Relaxed surfaces of GeSb2Te4 (R3m)

Miller indices refer to the conventional cell with roughly a = 4.2 Å, c = 41.2 Å. A slab's termination, or an adsorbate's site, needn't be the most stable one. Unless it was free, the lattice is the bulk crystal's, which may come from another functional.

A (0001) slab (1 Ge, 2 Sb and 4 Te atoms), relaxed in r2SCAN+rVV10 with the first 3 atoms held:
7
Lattice="4.2429 0 0 -2.1215 3.6745 0 0 0 25.2756" pbc="T T F"
Te 2.121 1.225 10.878
Sb 0 0 12.847
Te 0 2.45 14.587
Te 0 0 7.159
Sb 0 2.45 8.864
Ge 2.121 1.225 16.76
Te 0 0 18.14

A (11-20) slab (5 Ge, 10 Sb and 20 Te atoms), relaxed in r2SCAN+rVV10:
35
Lattice="7.3489 0 0 2.4496 13.9832 0 0 0 22.7658" pbc="T T F"
Te 4.656 4.55 7.106
Te 2.379 8.117 7.062
Sb 5.126 10.165 7.1
Te 7.437 11.722 7.08
Sb 7.012 6.012 7.201
Te 2.551 1.224 7.383
Ge 2.753 13.872 7.423
Sb 8.68 9.904 9.003
Sb 3.423 6.212 9.112
Te 6.044 8.133 9.072
Te 3.752 11.768 9.118
Te 1.041 4.418 9.189
Te 6.233 1.253 9.34
Ge 6.306 13.773 9.316
Te 2.572 1.224 11.383
Te 4.72 4.469 11.383
Sb 7.146 5.96 11.383
Te 2.401 8.148 11.383
Sb 5.023 10.14 11.383
Te 7.302 11.75 11.383
Ge 2.604 13.89 11.383
Te 6.233 1.253 13.426
Ge 6.306 13.773 13.45
Te 1.041 4.418 13.577
Te 3.752 11.768 13.648
Sb 3.423 6.212 13.653
Te 6.044 8.133 13.694
Sb 8.68 9.904 13.763
Ge 2.753 13.872 15.343
Te 2.551 1.224 15.383
Sb 7.012 6.012 15.564
Te 4.656 4.55 15.66
Te 2.379 8.117 15.704
Sb 5.126 10.165 15.665
Te 7.437 11.722 15.686

A (1 0 -1 10) slab (4 Ge, 8 Sb and 16 Te atoms), relaxed in r2SCAN+rVV10 with the first 11 atoms held:
28
Lattice="4.2429 0 0 0 18.5889 0 0 0 24.289" pbc="T T F"
Te 2.121 1.602 10.399
Sb 0 18.075 10.624
Te 2.121 15.787 11.001
Sb 0 13.451 11.418
Te 2.121 11.361 11.621
Ge 2.121 6.448 12.668
Te 0 8.306 12.668
Te 0 4.023 13.163
Sb 2.121 1.908 13.388
Te 0 18.208 13.765
Sb 2.121 15.872 14.182
Te 0 3.472 7.377
Ge 2.121 1.649 7.599
Te 0 17.673 7.788
Sb 2.121 15.405 8.111
Te 0 13.295 8.256
Te 0 8.858 8.778
Sb 2.121 10.774 8.78
Te 2.121 5.995 9.916
Ge 0 4.194 10.005
Te 0 13.777 14.377
Ge 0 9.011 15.281
Te 2.121 10.73 15.32
Sb 0 4.692 15.995
Te 2.121 6.636 15.972
Te 2.121 2.09 16.355
Sb 0 18.514 16.724
Te 2.121 16.326 16.973

A (10-17) slab (4 Ge, 8 Sb and 16 Te atoms), relaxed in r2SCAN+rVV10 with the first 14 atoms held:
28
Lattice="4.2429 0 0 -2.1215 16.4024 0 0 0 24.195" pbc="T T F"
Te 0 1.137 10.273
Sb 2.121 3.232 10.425
Te 0 5.605 10.407
Sb 2.121 7.924 10.422
Ge 2.121 12.52 10.477
Te 0 10.047 10.556
Te 0 14.353 10.79
Te 2.121 3.058 13.405
Te 2.121 7.525 13.539
Sb 0 5.153 13.557
Sb 0 9.845 13.554
Ge 0 14.441 13.609
Te 2.121 11.968 13.689
Te 2.121 16.273 13.923
Te -0.002 15.5 7.08
Te 2.12 3.596 7.257
Sb 0 0.987 7.379
Sb -0.001 5.677 7.473
Te 2.12 7.983 7.572
Ge -0.002 10.48 7.782
Te 2.122 12.328 7.759
Te -0.002 5.147 16.408
Sb 2.122 7.325 16.472
Te -0.002 9.566 16.494
Ge -0.005 0.184 16.612
Sb 2.12 12.171 16.586
Te 2.119 1.914 16.723
Te 0.001 14.098 16.856

A (10-17) slab (4 Ge, 8 Sb and 16 Te atoms), relaxed in r2SCAN+rVV10 with the first 14 atoms held:
28
Lattice="4.2429 0 0 -2.1215 16.4024 0 0 0 24.195" pbc="T T F"
Te 0 1.137 10.273
Sb 2.121 3.232 10.425
Te 0 5.605 10.407
Sb 2.121 7.924 10.422
Ge 2.121 12.52 10.477
Te 0 10.047 10.556
Te 0 14.353 10.79
Te 2.121 3.058 13.405
Te 2.121 7.525 13.539
Sb 0 5.153 13.557
Sb 0 9.845 13.554
Ge 0 14.441 13.609
Te 2.121 11.968 13.689
Te 2.121 16.273 13.923
Te 0 15.495 7.093
Te 2.121 3.59 7.258
Sb 0 0.987 7.378
Sb 0 5.682 7.475
Te 2.121 7.981 7.557
Ge 0 10.468 7.777
Te 2.122 12.323 7.765
Te 0 5.13 16.408
Sb 2.122 7.311 16.5
Te 0 9.544 16.496
Ge -0.001 0.161 16.612
Sb 2.122 12.143 16.589
Te 2.121 1.871 16.8
Te 0.001 14.075 16.863
